Relaxed structures: Fddd SrN6(001) on Imma Zn2SnO4(001) [spinel (100)]

2 cells of SrN6(001) on 2 of Zn2SnO4(001), with [100] along [010]; the film is strained by +3.5% and +2.1% in the plane and −2.5% along its normal. The learned potential PET-MAD placed the film on the substrate, for up to three pairs of terminations. DFT then relaxed up to 6 Å on each side of the interface, with the rest of the substrate held and the rest of the film rigid, and the same atoms of each slab alone.

The interface (84 N, 96 O, 24 Sn, 14 Sr and 48 Zn atoms), relaxed in r2SCAN+rVV10:
266
Lattice="0 6.236 0 -11.9688 0 0 0 0 60.48" pbc="T T F"
O -10.633 4.676 7.533
O -7.325 4.676 7.529
O -4.649 4.676 7.533
O -1.34 4.676 7.529
O -10.653 1.557 7.595
O -7.306 1.557 7.594
O -4.669 1.557 7.595
O -1.321 1.557 7.594
Sn -5.986 3.121 7.742
Sn -0.002 3.121 7.742
Sn -5.986 6.23 7.741
Sn -0.002 6.23 7.741
Zn -8.977 4.674 8.71
Zn -2.993 4.674 8.71
O -5.989 0.104 9.748
O -0.005 0.104 9.748
Zn -10.449 1.557 9.741
Zn -7.514 1.558 9.736
Zn -4.465 1.557 9.741
Zn -1.53 1.558 9.736
O -5.988 3.012 9.748
O -0.004 3.012 9.748
O -8.98 0.082 9.863
O -2.996 0.082 9.863
O -8.981 3.032 9.864
O -2.996 3.032 9.864
Zn -5.985 4.676 10.775
Zn -0.001 4.676 10.775
O -10.368 1.558 11.909
O -7.586 1.558 11.91
O -4.384 1.558 11.909
O -1.602 1.558 11.91
Sn -8.976 3.117 11.914
Sn -2.992 3.117 11.914
Sn -8.977 6.235 11.914
Sn -2.993 6.235 11.914
O -10.366 4.675 11.955
O -7.588 4.677 11.954
O -4.382 4.675 11.955
O -1.604 4.677 11.954
Zn -5.984 1.559 13.138
Zn 0 1.559 13.138
O -8.977 3.224 13.954
O -2.992 3.224 13.954
O -8.977 6.13 13.954
O -2.992 6.13 13.954
Zn -10.473 4.677 14.081
Zn -7.481 4.677 14.081
Zn -4.488 4.677 14.081
Zn -1.496 4.677 14.081
O -5.984 3.224 14.208
O 0 3.224 14.208
O -5.984 6.13 14.208
O 0 6.13 14.208
Zn -8.977 1.559 15.024
Zn -2.992 1.559 15.024
Sn -5.984 0 16.246
Sn 0 0 16.246
Sn -5.984 3.118 16.246
Sn 0 3.118 16.246
O -10.57 4.677 16.24
O -7.384 4.677 16.24
O -4.585 4.677 16.24
O -1.399 4.677 16.24
O -10.57 1.559 16.251
O -7.384 1.559 16.251
O -4.585 1.559 16.251
O -1.399 1.559 16.251
Zn -8.977 4.677 17.468
Zn -2.992 4.677 17.468
O -5.984 0.106 18.284
O 0 0.106 18.284
O -5.984 3.013 18.284
O 0 3.013 18.284
Zn -10.473 1.559 18.411
Zn -7.481 1.559 18.411
Zn -4.488 1.559 18.411
Zn -1.496 1.559 18.411
O -8.977 0.106 18.537
O -2.992 0.106 18.537
O -8.977 3.013 18.537
O -2.992 3.013 18.537
Zn -5.984 4.677 19.354
Zn 0 4.677 19.354
Sn -8.977 0 20.576
Sn -2.992 0 20.576
O -10.376 1.559 20.57
O -7.577 1.559 20.57
O -4.391 1.559 20.57
O -1.593 1.559 20.57
Sn -8.977 3.118 20.576
Sn -2.992 3.118 20.576
O -10.376 4.677 20.581
O -7.577 4.677 20.581
O -4.391 4.677 20.581
O -1.593 4.677 20.581
Zn -5.984 1.559 21.797
Zn 0 1.559 21.797
O -8.977 3.224 22.613
O -2.992 3.224 22.613
O -8.977 6.13 22.613
O -2.992 6.13 22.613
Zn -10.473 4.677 22.74
Zn -7.481 4.677 22.74
Zn -4.488 4.677 22.74
Zn -1.496 4.677 22.74
O -5.984 3.224 22.867
O 0 3.224 22.867
O -5.984 6.13 22.867
O 0 6.13 22.867
Zn -8.977 1.559 23.683
Zn -2.992 1.559 23.683
Sn -5.984 0 24.905
Sn 0 0 24.905
O -10.57 1.559 24.911
O -7.384 1.559 24.911
O -4.585 1.559 24.911
O -1.399 1.559 24.911
Sn -5.984 3.118 24.905
Sn 0 3.118 24.905
O -10.57 4.677 24.9
O -7.384 4.677 24.9
O -4.585 4.677 24.9
O -1.399 4.677 24.9
Zn -8.977 4.677 26.127
Zn -2.992 4.677 26.127
O -11.966 0.112 26.941
O -5.984 0.111 26.941
O -5.98 3.003 26.942
O -0.002 3.011 26.939
Zn -4.494 1.548 27.077
Zn -10.483 1.572 27.076
Zn -7.475 1.56 27.075
Zn -1.488 1.56 27.074
O -8.991 0.122 27.174
O -2.989 0.112 27.184
O -8.977 3.008 27.183
O -3.003 2.998 27.178
Zn -11.961 4.681 27.998
Zn -5.974 4.673 27.996
Sn -8.967 3.14 29.211
Sn -2.995 3.123 29.202
O -10.379 4.668 29.219
O -7.582 4.699 29.183
O -4.38 4.688 29.205
O -1.583 4.657 29.204
Sn -9.002 6.234 29.196
Sn -2.96 6.215 29.211
O -4.365 1.539 29.316
O -10.364 1.582 29.294
O -7.594 1.563 29.258
O -1.596 1.557 29.253
Zn -6.039 1.585 30.632
Zn -0.044 1.542 30.652
O -2.917 3.276 31.231
O -8.904 6.073 31.22
O -8.991 3.333 31.271
Zn -7.317 4.734 31.309
O -3.023 6.025 31.268
Zn -1.332 4.622 31.367
Zn -10.629 4.653 31.397
Zn -4.633 4.712 31.362
O -6.003 3.32 31.461
O -0.027 6.055 31.495
O -11.959 3.135 31.85
O -5.993 6.215 31.819
Zn -3.278 1.528 31.864
Zn -9.032 1.592 31.909
N -4.2 1.995 33.578
N -9.683 1.137 33.737
N -4.148 3.172 33.674
N -4.081 4.326 33.704
N -10.274 5.105 33.68
N -9.986 6.216 33.73
Sr -11.703 2.878 34.34
Sr -5.801 6.216 34.322
N -6.769 1.975 35.704
N -2.075 2.169 35.69
N -0.735 5.002 35.672
N -8.024 5.26 35.711
N -2.831 1.28 35.825
N -8.792 4.38 35.84
N -0.025 5.923 35.868
N -3.605 0.41 35.959
N -11.288 0.601 36.046
N -5.972 2.812 35.966
N -9.576 3.52 35.975
N -5.192 3.639 36.204
Sr -8.828 1.285 37.244
Sr -2.829 4.407 37.256
N -6.344 0.759 38.622
N -11.139 1.883 38.642
N -11.732 2.879 38.621
N -0.359 3.877 38.622
N -5.154 5.001 38.642
N -5.748 5.997 38.621
N -2.178 0.315 38.742
N -8.162 3.433 38.742
N -2.773 1.314 38.755
N -3.356 2.318 38.75
N -8.758 4.432 38.755
N -9.34 5.436 38.75
Sr -5.756 2.876 40.11
Sr -11.741 5.994 40.11
N -4.933 0.606 41.46
N -0.593 2.026 41.457
N -11.75 2.879 41.477
N -10.918 3.724 41.46
N -6.577 5.144 41.457
N -5.766 5.997 41.477
N -9.57 0.472 41.583
N -8.761 1.325 41.554
N -7.939 2.167 41.566
N -3.586 3.59 41.583
N -2.776 4.443 41.554
N -1.954 5.285 41.566
Sr -2.766 1.317 42.922
Sr -8.75 4.435 42.922
N -0.359 0.759 44.283
N -5.154 1.883 44.303
N -5.748 2.879 44.282
N -6.344 3.877 44.283
N -11.139 5.001 44.303
N -11.732 5.997 44.282
N -8.162 0.315 44.403
N -8.758 1.314 44.415
N -9.34 2.318 44.411
N -2.178 3.433 44.403
N -2.773 4.432 44.415
N -3.356 5.436 44.411
Sr -11.741 2.876 45.771
Sr -5.756 5.994 45.771
N -10.918 0.606 47.121
N -6.577 2.026 47.117
N -5.766 2.879 47.138
N -4.933 3.724 47.121
N -0.593 5.144 47.117
N -11.75 5.997 47.138
N -3.586 0.472 47.244
N -2.776 1.325 47.215
N -1.954 2.167 47.226
N -9.57 3.59 47.244
N -8.761 4.443 47.215
N -7.939 5.285 47.226
Sr -8.756 1.32 48.569
Sr -2.772 4.438 48.569
N -6.49 0.679 49.902
N -11.015 1.964 49.901
N -11.744 2.881 49.892
N -0.505 3.797 49.902
N -5.031 5.082 49.901
N -5.76 5.999 49.892
N -2.094 0.371 50.145
N -8.079 3.489 50.145
N -2.773 1.324 50.167
N -3.452 2.279 50.157
N -8.758 4.442 50.167
N -9.437 5.396 50.157
Sr -5.771 2.886 51.325
Sr -11.755 6.004 51.325
N -5.582 0.925 52.894
N -0.027 1.744 52.853
N -11.781 2.894 52.871
N -11.566 4.043 52.894
N -6.011 4.862 52.853
N -5.796 6.012 52.871

The strained slab of Fddd SrN6(001) alone (84 N and 14 Sr atoms), relaxed in r2SCAN+rVV10:
98
Lattice="0 6.236 0 -11.9688 0 0 0 0 33.6" pbc="T T F"
N -11.934 0.902 6.844
N -5.949 4.019 6.846
N -5.509 1.72 6.858
N -5.729 2.87 6.855
N -11.493 4.839 6.857
N -11.714 5.988 6.854
Sr -11.742 2.869 8.364
Sr -5.758 5.987 8.366
N -2.77 1.308 9.644
N -8.754 4.426 9.644
N -3.508 0.397 9.661
N -2.032 2.219 9.653
N -9.492 3.515 9.659
N -8.016 5.336 9.655
N -10.947 0.608 9.788
N -6.568 2.014 9.773
N -5.765 2.869 9.79
N -4.963 3.725 9.789
N -0.583 5.133 9.773
N -11.749 5.988 9.789
Sr -8.75 1.307 11.144
Sr -2.765 4.425 11.144
N -6.344 0.751 12.513
N -11.139 1.875 12.532
N -11.733 2.871 12.512
N -0.36 3.869 12.513
N -5.155 4.993 12.532
N -5.748 5.989 12.512
N -2.178 0.307 12.633
N -2.773 1.306 12.645
N -3.356 2.31 12.641
N -8.163 3.425 12.633
N -8.758 4.424 12.645
N -9.341 5.428 12.641
Sr -5.756 2.868 14.001
Sr -11.741 5.986 14.001
N -0.593 2.018 15.347
N -6.577 5.136 15.347
N -4.934 0.598 15.351
N -8.761 1.317 15.445
N -11.75 2.871 15.367
N -10.918 3.716 15.351
N -2.777 4.435 15.445
N -5.766 5.989 15.367
N -9.571 0.464 15.474
N -7.939 2.159 15.456
N -3.586 3.582 15.474
N -1.955 5.277 15.456
Sr -2.766 1.309 16.813
Sr -8.751 4.427 16.813
N -0.36 0.751 18.173
N -5.155 1.875 18.193
N -5.748 2.871 18.172
N -6.344 3.869 18.173
N -11.139 4.993 18.193
N -11.733 5.989 18.172
N -8.163 0.307 18.293
N -8.758 1.306 18.306
N -9.341 2.31 18.302
N -2.178 3.425 18.293
N -2.773 4.424 18.306
N -3.356 5.428 18.302
Sr -11.741 2.868 19.662
Sr -5.756 5.986 19.662
N -10.918 0.598 21.011
N -6.577 2.018 21.008
N -5.766 2.871 21.028
N -4.934 3.716 21.011
N -0.593 5.136 21.008
N -11.75 5.989 21.028
N -3.586 0.464 21.134
N -2.777 1.317 21.106
N -1.955 2.159 21.117
N -9.571 3.582 21.134
N -8.761 4.435 21.106
N -7.939 5.277 21.117
Sr -8.757 1.312 22.46
Sr -2.772 4.429 22.46
N -6.49 0.671 23.793
N -11.016 1.956 23.792
N -11.745 2.873 23.782
N -0.506 3.789 23.793
N -5.031 5.074 23.792
N -5.76 5.991 23.782
N -2.095 0.363 24.036
N -3.453 2.27 24.048
N -8.079 3.481 24.036
N -9.437 5.388 24.048
N -2.774 1.316 24.057
N -8.758 4.434 24.057
Sr -5.771 2.878 25.216
Sr -11.756 5.996 25.216
N -0.027 1.736 26.744
N -6.012 4.854 26.744
N -5.582 0.917 26.785
N -11.781 2.886 26.762
N -11.567 4.035 26.785
N -5.797 6.004 26.762

The interface (84 N, 96 O, 24 Sn, 14 Sr and 48 Zn atoms), relaxed in r2SCAN+rVV10:
266
Lattice="0 6.236 0 -11.9688 0 0 0 0 60.48" pbc="T T F"
O -10.633 4.676 7.535
O -7.325 4.676 7.531
O -4.649 4.676 7.535
O -1.34 4.676 7.531
O -10.653 1.557 7.597
O -7.306 1.557 7.596
O -4.669 1.557 7.597
O -1.321 1.557 7.596
Sn -5.986 3.121 7.744
Sn -0.002 3.121 7.744
Sn -5.986 6.23 7.743
Sn -0.002 6.23 7.743
Zn -8.977 4.674 8.712
Zn -2.993 4.674 8.712
Zn -10.449 1.557 9.743
Zn -7.514 1.558 9.738
Zn -4.465 1.557 9.743
Zn -1.53 1.558 9.738
O -5.989 0.104 9.75
O -0.005 0.104 9.75
O -5.988 3.012 9.75
O -0.004 3.012 9.75
O -8.98 0.082 9.865
O -2.996 0.082 9.865
O -8.981 3.032 9.866
O -2.996 3.032 9.866
Zn -5.985 4.676 10.776
Zn -0.001 4.676 10.776
O -10.368 1.558 11.91
O -7.586 1.558 11.912
O -4.384 1.558 11.91
O -1.602 1.558 11.912
Sn -8.976 3.117 11.916
Sn -2.992 3.117 11.916
Sn -8.977 6.235 11.916
Sn -2.993 6.235 11.916
O -10.366 4.675 11.956
O -7.588 4.677 11.956
O -4.382 4.675 11.956
O -1.604 4.677 11.956
Zn -5.984 1.559 13.14
Zn 0 1.559 13.14
O -8.977 3.224 13.956
O -2.992 3.224 13.956
O -8.977 6.13 13.956
O -2.992 6.13 13.956
Zn -10.473 4.677 14.083
Zn -7.481 4.677 14.083
Zn -4.488 4.677 14.083
Zn -1.496 4.677 14.083
O -5.984 3.224 14.209
O 0 3.224 14.209
O -5.984 6.13 14.209
O 0 6.13 14.209
Zn -8.977 1.559 15.026
Zn -2.992 1.559 15.026
Sn -5.984 0 16.247
Sn 0 0 16.247
Sn -5.984 3.118 16.247
Sn 0 3.118 16.247
O -10.57 4.677 16.242
O -7.384 4.677 16.242
O -4.585 4.677 16.242
O -1.399 4.677 16.242
O -10.57 1.559 16.253
O -7.384 1.559 16.253
O -4.585 1.559 16.253
O -1.399 1.559 16.253
Zn -8.977 4.677 17.469
Zn -2.992 4.677 17.469
O -5.984 0.106 18.285
O 0 0.106 18.285
O -5.984 3.013 18.285
O 0 3.013 18.285
Zn -10.473 1.559 18.412
Zn -7.481 1.559 18.412
Zn -4.488 1.559 18.412
Zn -1.496 1.559 18.412
O -8.977 0.106 18.539
O -2.992 0.106 18.539
O -8.977 3.013 18.539
O -2.992 3.013 18.539
Zn -5.984 4.677 19.355
Zn 0 4.677 19.355
Sn -8.977 0 20.577
Sn -2.992 0 20.577
O -10.376 1.559 20.572
O -7.577 1.559 20.572
O -4.391 1.559 20.572
O -1.593 1.559 20.572
Sn -8.977 3.118 20.577
Sn -2.992 3.118 20.577
O -10.376 4.677 20.583
O -7.577 4.677 20.583
O -4.391 4.677 20.583
O -1.593 4.677 20.583
Zn -5.984 1.559 21.799
Zn 0 1.559 21.799
O -8.977 3.224 22.615
O -2.992 3.224 22.615
O -8.977 6.13 22.615
O -2.992 6.13 22.615
Zn -10.473 4.677 22.742
Zn -7.481 4.677 22.742
Zn -4.488 4.677 22.742
Zn -1.496 4.677 22.742
O -5.984 3.224 22.869
O 0 3.224 22.869
O -5.984 6.13 22.869
O 0 6.13 22.869
Zn -8.977 1.559 23.685
Zn -2.992 1.559 23.685
Sn -5.984 0 24.907
Sn 0 0 24.907
O -10.57 1.559 24.913
O -7.384 1.559 24.913
O -4.585 1.559 24.913
O -1.399 1.559 24.913
Sn -5.984 3.118 24.907
Sn 0 3.118 24.907
O -10.57 4.677 24.901
O -7.384 4.677 24.901
O -4.585 4.677 24.901
O -1.399 4.677 24.901
Zn -8.977 4.677 26.129
Zn -2.992 4.677 26.129
O -11.963 0.111 26.94
O -5.99 0.111 26.942
O -5.981 3.011 26.942
O -0.002 3.006 26.94
Zn -1.486 1.546 27.073
Zn -10.478 1.57 27.08
Zn -7.465 1.577 27.091
Zn -4.505 1.552 27.09
O -8.969 0.126 27.174
O -2.994 0.109 27.18
O -8.976 3.013 27.196
O -2.987 2.993 27.17
Zn -11.966 4.676 27.996
Zn -5.99 4.68 28.005
Sn -8.977 3.144 29.228
Sn -2.983 3.111 29.189
O -10.384 4.691 29.212
O -7.567 4.674 29.225
O -4.394 4.659 29.206
O -1.583 4.675 29.209
Sn -8.956 6.235 29.192
Sn -3 6.209 29.205
O -4.38 1.542 29.279
O -1.591 1.532 29.274
O -10.367 1.575 29.275
O -7.586 1.583 29.306
Zn -11.954 1.608 30.617
Zn -5.952 1.576 30.777
O -2.998 3.245 31.187
O -9.039 6.063 31.189
O -8.967 3.328 31.28
Zn -4.629 4.653 31.343
O -2.959 5.996 31.252
Zn -7.349 4.685 31.425
Zn -1.349 4.683 31.395
Zn -10.656 4.752 31.367
O -11.95 3.286 31.644
O -5.97 6.08 31.637
O -0.038 0.019 31.849
Zn -2.783 1.49 31.899
Zn -9.032 1.594 31.913
O -5.963 3.24 31.882
N -9.252 0.856 33.738
N -3.128 4.274 33.721
N -2.364 2.053 33.761
N -2.739 3.189 33.769
N -8.191 5.003 33.766
N -8.711 6.033 33.77
Sr -11.93 0.971 34.297
Sr -5.84 4.049 34.472
N -10.948 5.026 35.648
N -4.933 1.867 35.748
N -11.715 4.136 35.719
N -6.502 0.122 35.815
N -5.718 0.993 35.789
N -0.513 3.251 35.772
N -1.951 0.154 35.989
N -7.887 3.294 36.031
N -8.772 2.517 36.121
N -2.823 5.611 36.112
N -9.645 1.751 36.255
N -3.687 4.831 36.261
Sr -2.698 2.495 37.343
Sr -8.705 5.626 37.34
N -11.634 0.938 38.719
N -0.261 1.936 38.72
N -5.056 3.061 38.74
N -5.65 4.056 38.719
N -6.246 5.054 38.72
N -11.041 6.178 38.74
N -3.258 0.378 38.848
N -8.064 1.492 38.84
N -9.242 3.496 38.848
N -2.08 4.61 38.84
N -8.659 2.491 38.853
N -2.675 5.609 38.853
Sr -5.658 0.936 40.208
Sr -11.642 4.054 40.208
N -0.494 0.085 41.555
N -11.652 0.939 41.575
N -10.819 1.783 41.558
N -6.479 3.203 41.555
N -5.668 4.057 41.575
N -4.835 4.901 41.558
N -7.841 0.227 41.664
N -3.488 1.649 41.681
N -2.678 2.503 41.653
N -1.856 3.345 41.664
N -9.472 4.767 41.681
N -8.663 5.621 41.653
Sr -8.652 2.494 43.021
Sr -2.668 5.612 43.021
N -5.65 0.938 44.38
N -6.246 1.936 44.381
N -11.041 3.061 44.401
N -11.634 4.056 44.38
N -0.261 5.054 44.381
N -5.056 6.178 44.401
N -9.242 0.378 44.509
N -2.08 1.492 44.501
N -2.675 2.491 44.513
N -3.258 3.496 44.509
N -8.064 4.61 44.501
N -8.659 5.609 44.513
Sr -11.642 0.936 45.869
Sr -5.658 4.054 45.869
N -6.479 0.085 47.215
N -5.668 0.939 47.236
N -4.835 1.783 47.219
N -0.494 3.203 47.215
N -11.652 4.057 47.236
N -10.819 4.901 47.219
N -1.856 0.227 47.324
N -9.472 1.649 47.342
N -8.663 2.503 47.313
N -7.841 3.345 47.324
N -3.488 4.767 47.342
N -2.678 5.621 47.313
Sr -2.67 2.495 48.681
Sr -8.654 5.613 48.681
N -11.638 0.936 50.039
N -0.372 1.873 50.044
N -5.653 4.054 50.039
N -6.357 4.99 50.044
N -4.95 3.117 50.063
N -10.934 6.235 50.063
N -3.397 0.29 50.165
N -7.909 1.586 50.15
N -8.644 2.497 50.173
N -9.381 3.408 50.165
N -1.925 4.704 50.15
N -2.66 5.615 50.173
Sr -5.661 0.933 51.466
Sr -11.646 4.051 51.466
N -3.736 1.994 52.833
N -2.674 2.49 52.819
N -1.612 2.987 52.817
N -9.72 5.112 52.833
N -8.658 5.608 52.819
N -7.596 6.105 52.817

The strained slab of Fddd SrN6(001) alone (84 N and 14 Sr atoms), relaxed in r2SCAN+rVV10:
98
Lattice="0 6.236 0 -11.9688 0 0 0 0 33.6" pbc="T T F"
N -1.495 1.92 7.055
N -2.522 2.484 7.06
N -3.55 3.048 7.051
N -7.482 5.033 7.057
N -8.509 5.599 7.06
N -9.536 6.165 7.05
Sr -11.489 0.939 8.339
Sr -5.505 4.056 8.339
N -6.268 0.056 9.7
N -5.5 0.943 9.723
N -9.305 1.652 9.749
N -4.733 1.831 9.722
N -8.493 2.499 9.739
N -0.283 3.175 9.701
N -11.485 4.062 9.724
N -3.321 4.77 9.75
N -10.718 4.95 9.722
N -2.509 5.617 9.739
N -1.697 0.228 9.758
N -7.681 3.345 9.76
Sr -2.503 2.503 11.108
Sr -8.487 5.621 11.108
N -11.473 0.95 12.494
N -0.1 1.948 12.495
N -4.895 3.072 12.515
N -5.489 4.068 12.494
N -6.084 5.066 12.495
N -10.879 6.19 12.515
N -3.096 0.389 12.624
N -7.903 1.504 12.615
N -8.498 2.503 12.628
N -9.081 3.507 12.624
N -1.918 4.622 12.615
N -2.514 5.621 12.628
Sr -5.497 0.947 13.984
Sr -11.481 4.065 13.984
N -0.333 0.097 15.33
N -10.658 1.795 15.333
N -6.317 3.215 15.33
N -4.674 4.913 15.333
N -7.679 0.238 15.439
N -11.491 0.95 15.35
N -2.517 2.514 15.428
N -1.695 3.356 15.439
N -5.506 4.068 15.35
N -8.501 5.632 15.428
N -3.326 1.661 15.457
N -9.311 4.779 15.457
Sr -8.491 2.506 16.796
Sr -2.506 5.624 16.796
N -5.489 0.95 18.155
N -6.084 1.948 18.156
N -10.879 3.072 18.176
N -11.473 4.068 18.155
N -0.1 5.066 18.156
N -4.895 6.19 18.176
N -9.081 0.389 18.284
N -1.918 1.504 18.276
N -2.514 2.503 18.289
N -3.096 3.507 18.284
N -7.903 4.622 18.276
N -8.498 5.621 18.289
Sr -11.481 0.947 19.645
Sr -5.497 4.065 19.645
N -6.317 0.097 20.991
N -5.506 0.95 21.011
N -4.674 1.795 20.994
N -0.333 3.215 20.991
N -11.491 4.068 21.011
N -10.658 4.913 20.994
N -1.695 0.238 21.1
N -9.311 1.661 21.117
N -8.501 2.514 21.089
N -7.679 3.356 21.1
N -3.326 4.779 21.117
N -2.517 5.632 21.089
Sr -2.509 2.506 22.456
Sr -8.493 5.625 22.456
N -10.773 0.011 23.838
N -11.476 0.948 23.815
N -0.211 1.884 23.819
N -4.788 3.129 23.838
N -5.492 4.066 23.815
N -6.195 5.002 23.819
N -3.235 0.302 23.94
N -7.748 1.598 23.925
N -8.483 2.509 23.948
N -9.22 3.42 23.94
N -1.763 4.716 23.925
N -2.498 5.627 23.948
Sr -5.5 0.945 25.241
Sr -11.484 4.063 25.241
N -3.575 2.005 26.608
N -2.513 2.502 26.594
N -1.45 2.999 26.593
N -9.559 5.123 26.608
N -8.497 5.62 26.594
N -7.435 6.117 26.593
